Relaxed structures from a DFT study of one Ar atom in amorphous TiO2

They can include metastable forms, forms that only their symmetry keeps from distorting, and reference structures, such as a clean host or a free molecule. Many lattices were held, and may come from another functional. Learned potentials proposed many of the starting structures, and made any amorphous part.

A cell of the film with one added Ar (1 Ar, 72 O and 36 Ti atoms), relaxed in r2SCAN+rVV10:
109
Lattice="10.5975 0.0879 -0.1229 0.0894 10.5452 -0.0913 -0.128 -0.0892 11.1248" pbc="T T T"
O 9.906 7.148 -0.141
Ti 2.949 2.308 -0.01
O 5.277 6.239 -0.036
Ti 10.508 8.755 0.003
Ti 6.717 4.986 0.056
O 8.655 9.376 0.059
O 7.128 1.05 0.632
O 3.647 4.059 0.663
O 1.332 2.439 0.847
O 10.253 4.893 0.886
O 3.862 8.558 0.874
Ti 10.45 1.358 1.028
O 4.385 1.692 0.995
O 6.851 3.562 1.204
O 0.875 10.277 1.151
O 6.356 8.41 1.316
Ti 2.605 7 1.521
Ti 7.726 9.908 1.469
O 1.041 7.982 1.573
Ti 5.898 1.872 1.892
O 7.216 5.855 1.989
O 1.964 5.372 2.15
O 9.105 0.436 2.211
O 9.963 2.701 2.334
Ti 0.608 4.073 2.271
Ti 4.534 9.396 2.408
O 4.174 6.205 2.489
O 5.869 0.12 2.584
O 3.053 0.089 2.848
Ti 1.492 9.576 2.802
Ti 3.574 4.446 2.906
O 5.163 3.445 3.006
O 8.204 8.825 2.959
Ti 6.853 4.322 3.109
Ti 6.907 7.364 3.086
O 2.937 8.227 3.074
O 2.238 3.089 3.196
O 7.382 2.314 3.338
Ti 9.019 1.667 3.624
O 10.525 5.048 3.619
O 5.334 8.265 3.722
O 0.825 0.661 3.808
O 0.391 8.793 4.09
Ti 2.43 1.551 4.155
O 5.988 5.817 4.239
Ti 3.925 6.952 4.298
O 8.005 4.46 4.562
O 3.511 4.987 4.636
O 8.022 7.192 4.573
Ti 9.134 8.71 4.732
O 4.08 1.333 4.904
O 2.15 6.833 4.949
O 8.914 0.254 4.985
O 9.891 2.662 5.063
Ti 9.904 4.535 5.151
O 3.155 9.311 5.359
O 6.2 10.222 5.534
Ti 1.494 8.462 5.723
Ti 7.062 5.714 5.842
O 1.742 1.965 5.89
O 10.331 7.764 5.883
Ti 4.461 10.489 5.942
O 4.248 6.786 6.214
Ti 0.066 1.062 6.364
O 0.782 5.001 6.438
O 8.945 5.785 6.364
O 8.317 9.02 6.405
Ti 7.595 0.297 6.513
Ti 2.724 5.56 6.459
O 0.843 10.019 6.536
O 6.613 1.86 6.902
O 6.563 7.208 6.904
O 3.246 3.873 6.95
O 6.385 4.51 7.066
Ti 10.392 6.564 7.277
O 9.181 1.063 7.407
O 1.744 7.325 7.37
Ar 8.956 3.694 7.516
O 4.76 9.263 7.537
O 3.548 0.911 7.557
Ti 2.473 2.403 7.633
Ti 4.817 7.449 7.894
Ti 7.641 8.266 8.032
O 0.725 1.899 8.102
Ti 6.283 3.012 8.217
O 9.14 7.444 8.4
O 7.418 10.131 8.402
O 3.567 5.965 8.49
Ti 9.724 1.993 9.081
O 0.553 5.872 9.093
Ti 4.137 10.372 9.088
O 5.314 1.467 9.198
O 6.215 7.639 9.242
O 7.67 2.293 9.316
Ti 2.009 7.232 9.304
O 3.688 8.315 9.434
O 2.867 3.26 9.478
O 10.172 3.508 9.834
O 5.516 4.087 9.791
O 0.93 8.576 9.83
Ti 6.793 0.682 9.922
O 2.738 0.623 10.111
Ti 3.785 4.806 10.185
O 8.001 5.213 10.156
Ti 9.831 5.329 10.319
O 5.495 9.897 10.337
O 9.702 0.871 10.49
O 2.518 6.269 10.854
Ti 5.217 8.03 10.862

A cell of the film (72 O and 36 Ti atoms), relaxed in r2SCAN+rVV10:
108
Lattice="10.5975 0.0879 -0.1229 0.0894 10.5452 -0.0913 -0.128 -0.0892 11.1248" pbc="T T T"
Ti 2.957 2.249 0.02
O 5.24 6.208 -0.042
O 9.885 7.138 0
Ti 10.569 8.757 0.015
O 8.813 9.535 0.017
Ti 6.622 4.928 0.082
O 10.515 4.611 0.419
O 7.161 1.042 0.637
O 3.645 4.037 0.663
O 1.362 2.35 0.895
O 4.002 8.55 0.939
Ti 10.352 1.409 0.959
O 4.374 1.661 1.078
O 0.751 10.275 1.135
O 6.806 3.496 1.239
O 6.622 8.256 1.216
Ti 2.67 6.982 1.537
Ti 7.779 9.862 1.469
O 1.124 8.002 1.568
Ti 5.912 1.842 1.92
O 7.208 5.788 2.032
Ti 0.612 4.045 2.131
O 1.946 5.377 2.136
O 9.082 0.433 2.246
O 9.896 2.725 2.268
O 6.009 10.557 2.421
O 4.181 6.153 2.515
Ti 4.49 9.427 2.478
Ti 1.446 9.565 2.8
O 2.989 0.088 2.857
Ti 3.548 4.407 2.939
O 5.125 3.415 3.044
O 8.271 8.785 2.998
Ti 6.836 4.287 3.141
Ti 6.992 7.313 3.124
O 2.963 8.236 3.127
O 2.163 3.097 3.222
O 7.338 2.252 3.396
O 10.458 5.027 3.447
Ti 9.005 1.644 3.63
O 5.388 8.199 3.663
O 0.779 0.661 3.807
O 0.43 8.772 4.142
Ti 2.379 1.537 4.167
O 6.048 5.767 4.297
Ti 3.977 6.919 4.311
O 8.074 4.421 4.509
O 8.112 7.125 4.635
O 3.528 4.973 4.67
O 4.093 1.336 4.839
Ti 9.202 8.658 4.801
O 8.922 0.258 5.011
O 9.968 2.68 4.996
O 2.228 6.881 5
Ti 9.975 4.501 5.064
O 6.275 10.159 5.365
O 3.131 9.476 5.533
Ti 1.588 8.531 5.794
O 1.734 1.902 5.906
Ti 7.183 5.586 5.884
O 10.343 7.632 5.937
Ti 4.574 0.149 6.1
O 4.333 6.8 6.224
Ti 0.007 1.087 6.345
O 0.896 4.969 6.373
Ti 7.53 0.26 6.547
O 9.022 5.424 6.486
Ti 2.809 5.564 6.5
O 8.348 9.024 6.468
O 0.639 9.995 6.574
O 6.093 1.507 6.97
O 3.292 3.83 7.001
O 6.492 4.289 6.994
O 6.673 7.076 6.966
O 8.941 1.491 7.184
Ti 10.462 6.381 7.273
O 1.819 7.343 7.376
O 4.909 9.303 7.535
O 3.494 0.921 7.659
Ti 2.422 2.398 7.662
Ti 4.883 7.497 7.887
O 0.621 1.917 8.072
Ti 7.724 8.188 8.078
Ti 6.098 2.945 8.187
O 7.535 10.132 8.445
O 3.603 5.974 8.48
O 9.124 7.203 8.458
Ti 9.516 2.367 8.79
O 9.655 4.088 8.82
O 7.524 2.372 9.145
O 0.69 5.949 9.11
Ti 4.154 10.357 9.14
Ti 2.069 7.296 9.291
O 6.279 7.633 9.256
O 5.244 1.424 9.376
O 3.749 8.342 9.419
O 2.771 3.227 9.509
O 5.436 4.065 9.716
O 0.934 8.61 9.819
Ti 6.801 0.665 9.947
O 2.746 0.546 10.203
Ti 3.719 4.787 10.173
Ti 9.763 5.495 10.178
O 7.906 5.309 10.349
O 9.627 1.471 10.413
O 5.582 9.85 10.358
O 2.559 6.315 10.865
Ti 5.352 7.991 10.906
